Relaxed surfaces of Ca2Rh3Si5 (Ibam)

Miller indices refer to the conventional cell with roughly a = 9.8 Å, b = 11.8 Å, c = 5.7 Å. A slab's termination, or an adsorbate's site, needn't be the most stable one. Unless it was free, the lattice is the bulk crystal's, which may come from another functional.

A (010) slab (8 Ca, 12 Rh and 20 Si atoms), relaxed in r2SCAN:
40
Lattice="5.5766 0 0 0 9.721 0 0 0 28.0526" pbc="T T F"
Si 1.394 0 8.106
Si 4.182 0 8.106
Rh 0 1.436 9.228
Rh 2.788 8.285 9.228
Ca 2.788 2.6 9.373
Ca 0 7.121 9.373
Si 0 3.598 9.907
Si 2.788 6.123 9.907
Si 1.394 0 10.688
Si 4.182 0 10.688
Rh 1.394 4.86 11.223
Rh 4.182 4.86 11.223
Si 2.788 3.259 12.393
Si 0 6.462 12.393
Rh 2.788 0.886 12.525
Rh 0 8.835 12.525
Ca 0 2.216 12.582
Ca 2.788 7.505 12.582
Si 1.394 4.86 13.76
Si 4.182 4.86 13.76
Si 1.394 0 14.292
Si 4.182 0 14.292
Ca 2.788 2.644 15.471
Rh 0 3.974 15.527
Rh 2.788 5.747 15.527
Ca 0 7.077 15.471
Si 0 1.601 15.66
Si 2.788 8.12 15.66
Rh 1.394 0 16.83
Rh 4.182 0 16.83
Si 1.394 4.86 17.364
Si 4.182 4.86 17.364
Si 2.788 1.262 18.145
Si 0 8.459 18.145
Ca 0 2.261 18.679
Ca 2.788 7.46 18.679
Rh 2.788 3.425 18.825
Rh 0 6.296 18.825
Si 1.394 4.86 19.947
Si 4.182 4.86 19.947

A (011) slab (12 Ca, 18 Rh and 30 Si atoms), relaxed in r2SCAN:
60
Lattice="8.2553 0 0 -2.5318 7.8574 0 0 0 29.8397" pbc="T T F"
Si 4.989 2.272 7.725
Ca 1.879 1.694 7.927
Si 4.376 6.481 7.914
Rh 3.667 4.316 8.213
Si 1.519 5.106 8.549
Rh 6.74 0.828 8.59
Ca 6.77 4.271 9.039
Si 4.475 0.496 9.258
Rh 0.209 6.823 9.369
Si -2.107 7.353 9.524
Si 4.025 2.953 10.072
Si -0.08 1.848 10.283
Rh 1.698 3.457 10.383
Ca 3.509 6.142 10.688
Rh 5.83 1.634 11.084
Si 0.557 5.478 11.211
Rh -1.751 6.024 11.571
Ca 2.661 0.764 11.737
Si 5.447 3.926 11.869
Si 7.831 0.241 12.184
Si 2.978 3.763 12.518
Si 5.397 0.098 12.911
Ca -0.085 3.217 13.016
Rh 1.802 5.844 13.233
Si -0.5 6.313 13.624
Rh 4.969 2.371 13.652
Ca 4.827 5.692 14.202
Rh 0.889 0.507 14.276
Si 2.647 2.123 14.396
Si 6.846 1.04 14.715
Si 2.13 4.448 15.125
Si 6.33 3.365 15.443
Rh -0.168 4.981 15.564
Ca 1.617 7.653 15.638
Rh 4.008 3.117 16.188
Si -1.311 7.033 16.216
Rh 4.643 7.501 16.607
Ca 0.806 2.271 16.823
Si 3.579 5.39 16.929
Si 5.998 1.725 17.322
Si 1.145 5.247 17.656
Si 3.529 1.562 17.971
Ca 6.315 4.724 18.102
Rh -0.06 7.322 18.268
Si 0.164 0.01 18.628
Rh 3.146 3.854 18.756
Ca 2.935 7.204 19.152
Rh 7.278 2.031 19.456
Si 0.801 3.64 19.557
Si 4.951 2.535 19.768
Si 0.296 5.992 20.316
Rh -2.02 6.523 20.471
Si 4.501 4.992 20.582
Ca 2.206 1.217 20.8
Si 7.457 0.382 21.291
Rh 2.236 4.66 21.25
Rh 5.309 1.172 21.627
Ca -1.158 3.794 21.913
Si 2.069 6.865 21.925
Si 3.987 3.216 22.115

A (121) slab (12 Ca, 18 Rh and 30 Si atoms), relaxed in r2SCAN:
60
Lattice="8.2553 0 0 -3.8399 10.5286 0 0 0 26.376" pbc="T T F"
Ca 4.474 2.143 7.657
Ca -2.91 9.893 7.724
Si -0.553 1.952 8.299
Si 0.567 9.55 8.375
Rh 2.324 4.356 8.665
Si 1.759 2.096 8.842
Si 5.139 7.085 8.802
Rh 6.367 0.097 8.943
Rh -0.796 7.845 9.021
Si 4.552 4.711 9.195
Si 0.95 6.25 9.394
Rh 6.229 3.098 9.801
Si 3.561 8.689 9.841
Rh 2.832 0.226 9.869
Si 0.339 3.804 10.011
Rh 3.209 6.379 10.372
Si 5.059 1.112 10.534
Si -2.224 8.825 10.604
Ca -0.046 0.844 11.226
Ca -1.817 5.829 11.25
Ca 3.1 3.159 11.43
Ca 0.976 8.672 11.355
Si 1.357 5.652 11.863
Si 6.153 2.946 12.211
Rh 4.218 8.212 12.209
Si 2.758 0.197 12.385
Rh 0.194 3.647 12.498
Si 3.723 5.852 12.711
Rh 5.048 0.962 12.888
Si -1.723 8.348 12.999
Si 2.886 9.856 13.377
Rh -0.046 6.713 13.488
Si 1.28 1.823 13.665
Rh 4.809 4.027 13.878
Si 2.244 7.478 13.991
Si -1.151 4.729 14.165
Rh -3.055 9.991 14.167
Si 3.645 2.023 14.513
Ca 1.902 4.516 14.946
Ca 0.187 9.532 15.021
Ca 6.82 1.846 15.126
Ca 5.048 6.831 15.15
Si -0.057 6.563 15.842
Si 3.386 9.378 15.772
Rh 1.794 1.296 16.004
Si 4.664 3.87 16.365
Rh 2.17 7.449 16.507
Si -2.399 9.514 16.535
Rh -1.226 4.577 16.575
Si 4.052 1.425 16.982
Si 0.45 2.964 17.182
Rh -1.365 7.578 17.433
Rh 1.959 10.359 17.355
Si 3.244 5.579 17.534
Si -0.136 0.59 17.574
Rh 2.678 3.319 17.711
Si 0.595 8.653 18.001
Si 5.556 5.723 18.077
Ca 0.529 5.532 18.719
Ca 4.073 8.311 18.652
